Relaxed structures from a DFT study of these cases:
- Ga in place of one Pt atom 1.0 Å below the Si-terminated PtSi(011) surface; axes b < a < c
- Ga in place of one Pt atom 4.0 Å below the Si-terminated PtSi(011) surface; axes b < a < c

They can include metastable forms, forms that only their symmetry keeps from distorting, and reference structures, such as a clean host or a free molecule. Many lattices were held, and may come from another functional. Learned potentials proposed many of the starting structures, and made any amorphous part.

A slab (1 Ga, 31 Pt and 32 Si atoms), relaxed in rev-vdW-DF2 with the first 20 atoms held:
64
Lattice="8.9815 0 0 -1.863 8.7861 0 0 0 24.9" pbc="T T F"
Si 0.197 2.176 5.5
Si 5.962 3.749 5.5
Si 3.756 6.569 5.5
Si 0.54 8.143 5.5
Pt 2.426 1.629 6.359
Pt 6.959 1.682 6.359
Pt 5.985 6.022 6.359
Pt 1.537 6.075 6.359
Pt -0.69 4.241 6.709
Pt 3.758 4.189 6.709
Pt -1.664 8.582 6.709
Pt 2.869 8.634 6.709
Si 4.755 2.121 7.567
Si 1.539 3.695 7.567
Si -0.667 6.514 7.567
Si 5.098 8.088 7.567
Si 1.659 0.991 8.597
Si 7.425 2.565 8.597
Si 5.218 5.384 8.597
Si 2.002 6.958 8.597
Pt 3.857 0.476 9.499
Pt 8.393 0.524 9.532
Pt 7.414 4.875 9.502
Pt 2.989 4.913 9.551
Pt 5.214 3.03 9.843
Pt 0.725 3.077 9.762
Pt -0.224 7.431 9.791
Pt 4.291 7.487 9.786
Si 2.97 2.554 10.638
Si 0.76 5.354 10.64
Si 6.527 6.966 10.644
Si 6.184 0.957 10.74
Si -0.162 1.427 11.744
Si 6.578 4.24 11.715
Si 1.194 8.64 11.714
Si 3.431 5.822 11.768
Pt -0.166 3.74 12.471
Pt -1.013 8.147 12.558
Pt 3.392 8.148 12.57
Pt 4.432 3.727 12.663
Pt 2.135 1.921 12.829
Pt 5.701 6.356 12.812
Pt 1.219 6.277 12.862
Pt 6.708 1.822 13.063
Si 4.408 1.45 13.748
Si 2.094 4.151 13.719
Si -1.031 5.842 13.693
Si 5.759 8.543 13.991
Si 7.92 3.196 14.784
Si 1.058 0.34 14.877
Si 2.443 7.51 14.872
Si 4.715 4.62 14.954
Pt 1.127 2.644 15.632
Pt 0.198 6.997 15.613
Pt 4.689 7.037 15.594
Pt 3.365 0.86 15.774
Pt 5.759 2.493 15.775
Pt 2.456 5.157 15.819
Pt 6.943 5.224 15.767
Si 6.836 7.686 16.502
Si 5.544 0.203 16.775
Si 3.44 3.093 16.84
Si 0.185 4.735 16.787
Ga 8.129 1.432 16.893

A slab (1 Ga, 31 Pt and 32 Si atoms), relaxed in rev-vdW-DF2 with the first 20 atoms held:
64
Lattice="8.9815 0 0 -1.863 8.7861 0 0 0 24.9" pbc="T T F"
Si 0.197 2.176 5.5
Si 5.962 3.749 5.5
Si 3.756 6.569 5.5
Si 0.54 8.143 5.5
Pt 2.426 1.629 6.359
Pt 6.959 1.682 6.359
Pt 5.985 6.022 6.359
Pt 1.537 6.075 6.359
Pt -0.69 4.241 6.709
Pt 3.758 4.189 6.709
Pt -1.664 8.582 6.709
Pt 2.869 8.634 6.709
Si 4.755 2.121 7.567
Si 1.539 3.695 7.567
Si -0.667 6.514 7.567
Si 5.098 8.088 7.567
Si 1.659 0.991 8.597
Si 7.425 2.565 8.597
Si 5.218 5.384 8.597
Si 2.002 6.958 8.597
Pt 3.873 0.445 9.542
Pt 8.376 0.508 9.488
Pt 2.956 4.901 9.459
Pt 7.43 4.851 9.494
Pt 0.722 3.062 9.819
Pt 5.181 3.057 9.807
Pt -0.237 7.431 9.793
Pt 4.297 7.429 9.858
Si 6.16 0.943 10.628
Si 2.97 2.55 10.647
Si 0.733 5.34 10.628
Si 6.557 6.943 10.696
Si -0.133 1.459 11.705
Si 6.625 4.238 11.711
Si 3.313 5.806 11.673
Si 1.241 8.638 11.771
Pt -1.054 8.204 12.628
Pt -0.143 3.706 12.651
Pt 4.392 3.865 12.679
Pt 3.48 8.042 12.713
Pt 2.21 1.923 12.85
Pt 6.595 1.91 12.795
Pt 1.192 6.302 12.811
Ga 5.612 6.235 12.994
Si 5.738 8.672 13.746
Si 4.427 1.469 13.776
Si 2.093 4.18 13.778
Si -0.993 5.88 13.775
Si 1.229 0.312 14.943
Si 7.991 3.128 14.954
Si 2.542 7.509 14.977
Si 4.722 4.645 15.082
Pt 4.863 7.043 15.549
Pt 1.283 2.639 15.664
Pt 5.733 2.562 15.671
Pt 0.281 6.96 15.665
Pt 3.476 0.828 15.859
Pt 7.957 0.819 15.879
Pt 2.492 5.208 15.886
Pt 7.029 5.216 15.861
Si 5.724 0.296 16.817
Si 7.069 7.516 16.823
Si 3.474 3.093 16.877
Si 0.268 4.673 16.851
